Relaxed surfaces of Pb3O4H2 (R3c)

Miller indices refer to the conventional cell with roughly a = 11.9 Å, c = 15.1 Å. A slab's termination, or an adsorbate's site, needn't be the most stable one. Unless it was free, the lattice is the bulk crystal's, which may come from another functional.

A (10-10) slab (24 H, 48 O and 36 Pb atoms), relaxed in r2SCAN+rVV10 with the first 44 atoms held:
108
Lattice="12.1335 0 0 0 14.8301 0 0 0 27.3473" pbc="T T F"
Pb 4.66 3.984 11.609
Pb 7.474 11.4 11.609
Pb 0.701 1.513 11.758
Pb 11.432 8.928 11.758
O 11.296 6.498 12.186
O 0.837 13.913 12.186
H 9.486 1.253 12.347
H 2.648 8.668 12.347
O 8.613 1.554 12.728
O 3.52 8.97 12.728
Pb 8.175 3.984 12.824
Pb 3.958 11.4 12.824
H 11.19 6.197 13.132
H 0.943 13.612 13.132
O 6.067 0.436 13.231
O 6.067 5.155 13.231
H 6.067 6.163 13.231
O 6.067 7.851 13.231
O 6.067 12.57 13.231
H 6.067 13.578 13.231
Pb 3.938 0.953 13.601
O 4.103 3.164 13.609
Pb 8.195 8.368 13.601
O 8.03 10.579 13.609
H 2.476 3.725 14.215
H 9.658 11.14 14.215
O 7.376 3.164 14.743
Pb 11.39 3.425 14.706
O 4.758 10.579 14.743
Pb 0.744 10.84 14.706
O 1.709 4.026 14.78
O 11.479 5.636 14.845
O 10.424 11.441 14.78
O 0.655 13.051 14.845
Pb 7.451 0.953 14.89
Pb 4.682 8.368 14.89
Pb 1.407 6.456 15.112
Pb 10.726 13.871 15.112
Pb 5.366 3.984 15.261
Pb 6.768 11.4 15.261
O 5.23 1.554 15.689
O 6.904 8.97 15.689
H 8.714 3.725 15.849
H 3.419 11.14 15.849
H 9.806 6.174 7.087
H 2.328 13.589 7.087
Pb 0.697 5.949 7.702
Pb 11.437 13.364 7.702
O 10.407 6.5 7.764
O 1.727 13.915 7.764
O 11.565 0.681 7.982
O 0.569 8.096 7.982
Pb 1.426 1.553 8.143
Pb 10.707 8.968 8.143
H 3.426 6.22 9.093
H 8.708 13.635 9.093
O 2.527 6.536 9.231
O 9.607 13.951 9.231
Pb 10.087 1.579 9.321
Pb 2.046 8.994 9.321
O 0.041 2.733 9.743
H 0.029 3.723 9.745
O 12.121 5.437 9.725
O 12.093 10.148 9.743
H 12.104 11.138 9.745
O 0.013 12.852 9.725
O 1.927 0.678 10.102
Pb 10.01 5.914 10.145
O 10.206 8.093 10.102
Pb 2.123 13.329 10.145
H 3.596 1.256 10.733
H 8.537 8.671 10.733
O 10.85 0.718 11.212
Pb 6.786 0.975 11.217
O 1.283 8.133 11.212
Pb 5.347 8.39 11.217
O 4.336 1.557 11.3
O 7.797 8.972 11.3
Pb 1.366 5.934 11.385
Pb 10.768 13.349 11.385
O 6.67 3.127 11.47
O 5.464 10.542 11.47
O 9.583 4.016 16.205
O 2.55 11.431 16.205
Pb 10.033 6.438 16.323
Pb 2.1 13.853 16.323
H 4.894 1.246 16.537
H 7.239 8.661 16.537
O 0.013 0.227 16.705
H 0.007 1.216 16.708
O 12.11 2.93 16.721
O 12.12 7.642 16.705
H 12.126 8.631 16.708
O 0.024 10.345 16.721
Pb 2.087 3.445 17.102
O 1.85 5.609 17.082
Pb 10.047 10.86 17.102
O 10.283 13.024 17.082
O 10.894 5.577 18.131
O 1.239 12.992 18.131
Pb 10.683 3.429 18.331
Pb 1.451 10.844 18.331
Pb 0.673 6.467 18.714
Pb 11.46 13.882 18.714
O 0.815 3.998 19.174
O 11.319 11.413 19.174
H 1.128 3.668 20.022
H 11.006 11.083 20.022

A (12-32) slab (24 H, 48 O and 36 Pb atoms), relaxed in r2SCAN+rVV10 with the first 53 atoms held:
108
Lattice="12.117 0 0 -0.0165 14.8571 0 0 0 27.5757" pbc="T T F"
O 3.881 4.009 11.613
O 5.576 14.708 11.593
Pb 4.589 7.832 11.65
O 0.356 12.547 11.672
H 5.551 13.716 11.701
Pb 12.034 4.094 11.895
H 3.089 4.44 12.04
Pb 3.852 1.617 12.079
O 8.24 3.369 12.159
O 11.643 6.484 12.155
O 8.232 10.798 12.159
Pb 7.52 1.065 12.552
H 9.062 3.705 12.635
Pb 6.111 4.507 12.554
O 6.388 8.708 12.604
O 3.873 10.07 12.58
H 9.054 11.134 12.635
Pb 10.639 13.782 12.694
Pb 12.026 10.307 12.754
O 5.741 2.348 12.982
O 1.641 4.824 13.083
H 3.08 10.328 13.129
Pb 2.147 13.266 13.215
O 10.44 4.269 13.432
Pb 6.103 10.79 13.364
O 10.431 11.697 13.432
H 0.446 1.334 13.568
O 0.365 2.326 13.645
Pb 1.453 6.982 13.619
O 1.632 11.183 13.839
O 0.322 14.389 13.839
Pb 9.903 6.353 13.982
H 6.496 7.851 14.212
H 5.559 1.963 14.757
Pb 2.156 3.54 14.839
O 11.791 6.96 14.972
O 11.635 9.753 15.094
O 9.923 13.911 15.115
Pb 10.648 2.877 15.151
O 6.415 7.592 15.173
H 11.61 8.761 15.202
Pb 5.959 13.996 15.396
H 9.131 14.343 15.541
Pb 9.894 11.52 15.581
O 5.585 1.53 15.656
O 2.173 5.843 15.66
O 2.165 13.272 15.66
O 0.33 3.753 16.105
O 9.931 5.115 16.081
H 2.995 6.179 16.136
Pb 1.445 10.967 16.053
H 2.987 13.608 16.136
Pb 0.036 14.409 16.055
H 6.542 2.724 7.232
H 5.391 12.007 7.923
O 6.398 2.663 8.181
Pb 5.95 8.964 8.438
O 5.561 11.419 8.667
Pb 5.947 0.444 9.285
Pb 4.532 3.885 9.26
Pb 8.196 3.36 9.743
O 7.555 9.76 9.672
O 4.411 1.831 9.983
O 4.424 9.216 9.975
H 6.489 6.266 10.084
Pb 7.518 11.893 10.143
O 6.413 7.242 10.167
O 7.603 1.36 10.385
O 6.363 4.438 10.361
Pb 3.863 11.261 10.475
H 0.529 12.605 10.726
Pb 8.182 8.486 11.32
H 11.466 7.037 11.386
O 5.739 11.882 11.478
Pb 5.956 5.366 16.181
Pb 4.638 8.821 16.24
O 11.806 12.254 16.337
H 9.14 5.355 16.609
O 7.646 14.713 16.63
Pb 8.233 8.261 16.651
Pb 0.038 5.801 16.854
O 4.403 6.735 16.943
O 4.379 14.186 16.936
Pb 7.488 2.012 17.09
H 6.499 11.244 17.09
O 6.385 12.215 17.178
O 7.665 6.214 17.282
Pb 3.853 1.407 17.428
O 6.46 9.367 17.376
O 5.728 1.939 18.443
Pb 8.143 13.419 18.354
O 5.608 4.729 18.534
H 5.554 3.754 18.643
Pb 4.562 12.808 18.645
O 3.969 8.922 18.663
H 3.229 9.491 18.9
Pb 3.945 6.461 19.079
O 8.382 8.225 19.133
O 8.255 0.931 19.193
Pb 7.551 5.868 19.449
H 9.193 8.538 19.547
O 6.317 13.777 19.5
O 3.834 0.179 19.578
H 9.047 1.271 19.621
Pb 6.229 9.346 19.572
O 5.864 7.207 19.786
H 3.063 0.245 20.15
Pb 6.071 0.901 20.354

A (02-21) slab (24 H, 48 O and 36 Pb atoms), relaxed in r2SCAN+rVV10 with the first 70 atoms held:
108
Lattice="12.1335 0 0 -6.0668 10.4888 0 0 0 32.4498" pbc="T T F"
Pb 8.175 4.78 11.714
O 6.067 6.02 11.721
Pb 0.701 2.094 11.893
O 10.825 1.148 12.107
H 6.067 6.969 12.057
Pb 6.811 1.381 12.23
H -0.943 6.968 12.162
O 4.357 1.973 12.36
Pb -3.938 9.171 12.445
O 6.067 8.561 12.621
H 3.591 1.5 12.792
O 6.721 3.512 12.837
Pb 4.66 4.374 12.859
O 1.964 0.769 13.176
O -0.837 6.936 13.155
O 3.52 9.447 13.469
Pb 1.385 6.102 13.707
H 2.648 9.036 13.728
Pb 10.025 1.28 14.19
O 0 2.52 14.197
Pb -0.701 9.084 14.369
H 0 3.47 14.534
H 7.01 3.469 14.639
O 1.309 8.137 14.584
Pb 5.323 8.371 14.706
O -4.357 8.962 14.836
Pb -2.129 5.672 14.921
O 0 5.061 15.097
O 11.479 0.012 15.313
Pb 1.407 0.875 15.335
H -3.591 8.49 15.268
O 6.904 3.436 15.631
O -1.964 7.759 15.652
O 2.547 5.947 15.946
Pb 4.682 2.603 16.183
H 3.419 5.536 16.204
Pb 2.108 8.27 16.666
O 0 9.51 16.673
Pb 6.768 5.584 16.845
H 0 10.459 17.01
O 4.758 4.638 17.06
H 5.123 10.458 17.115
Pb 0.744 4.871 17.182
O -1.709 5.463 17.312
Pb 8.195 2.173 17.397
O 6.067 1.562 17.574
H -2.476 4.99 17.744
O 0.655 7.001 17.789
Pb -1.407 7.864 17.811
O 8.03 4.259 18.128
O 5.23 10.426 18.107
O 3.52 2.448 18.422
H 2.648 2.037 18.68
Pb -4.682 9.592 18.659
Pb 3.958 4.77 19.143
O 6.067 6.01 19.15
Pb -0.701 2.085 19.322
O 1.309 1.138 19.536
H 6.067 6.96 19.486
H 0.943 6.958 19.591
Pb 5.323 1.372 19.658
O 7.776 1.963 19.788
Pb 3.938 9.162 19.874
O 6.067 8.551 20.05
H 8.542 1.491 20.221
O 5.412 3.502 20.265
Pb 7.474 4.365 20.287
O 10.17 0.76 20.605
O 0.837 6.926 20.583
O -3.52 9.437 20.898
H 4.966 3.377 7.295
O 5.274 3.397 8.207
Pb 7.529 2.569 8.841
Pb 5.398 5.558 9.449
O 7.323 4.548 9.725
H -4.907 10.44 9.805
Pb 4.015 2.171 9.976
O 6.109 1.588 10.184
O 4.219 4.218 10.717
O -5.234 10.422 10.711
O 8.634 2.456 11.049
H 9.497 2.051 11.285
Pb 4.623 9.591 11.284
Pb -1.397 6.211 21.147
H -2.635 9.082 21.119
Pb 2.071 1.257 21.616
O -0.034 2.536 21.62
Pb 0.802 9.084 21.726
H -0.057 3.465 21.946
O -1.211 8.237 22.02
Pb 6.76 8.376 22.126
O 4.331 8.947 22.246
Pb 2.063 5.651 22.313
O 0.559 0.004 22.58
O -0.068 5.138 22.552
Pb 10.698 0.867 22.74
H 3.599 8.455 22.674
O 1.935 7.714 23.063
H 8.644 5.842 23.378
O -2.578 6.156 23.369
Pb -2.02 8.471 24.054
O 0.148 9.677 24.059
H 6.269 0.111 24.327
Pb -0.793 5.025 24.626
O 1.652 5.473 24.772
O -0.574 7.154 25.03
Pb 1.462 7.909 25.197
H 2.223 4.916 25.312
